Relaxed crystal structures

LiBeAs (P4/nmm), relaxed in r2SCAN:
{"group": "P4/nmm", "origin": 2, "cell": {"a": 3.738, "c": 6.193}, "sites": [["Li", "2c", 0.25, 0.25, 0.3494], ["Be", "2a", 0.75, 0.25, 0], ["As", "2c", 0.25, 0.25, 0.7776]]}

CaMgZnAs2 (P3m1), relaxed in r2SCAN:
{"group": "P3m1", "cell": {"a": 4.24, "c": 7.053}, "sites": [["Mg", "1a", 0, 0, 0], ["Ca", "1b", "1/3", "2/3", 0.3741], ["Zn", "1c", "2/3", "1/3", 0.7431], ["As", "1a", 0, 0, 0.6269], ["As", "1c", "2/3", "1/3", 0.1193]]}
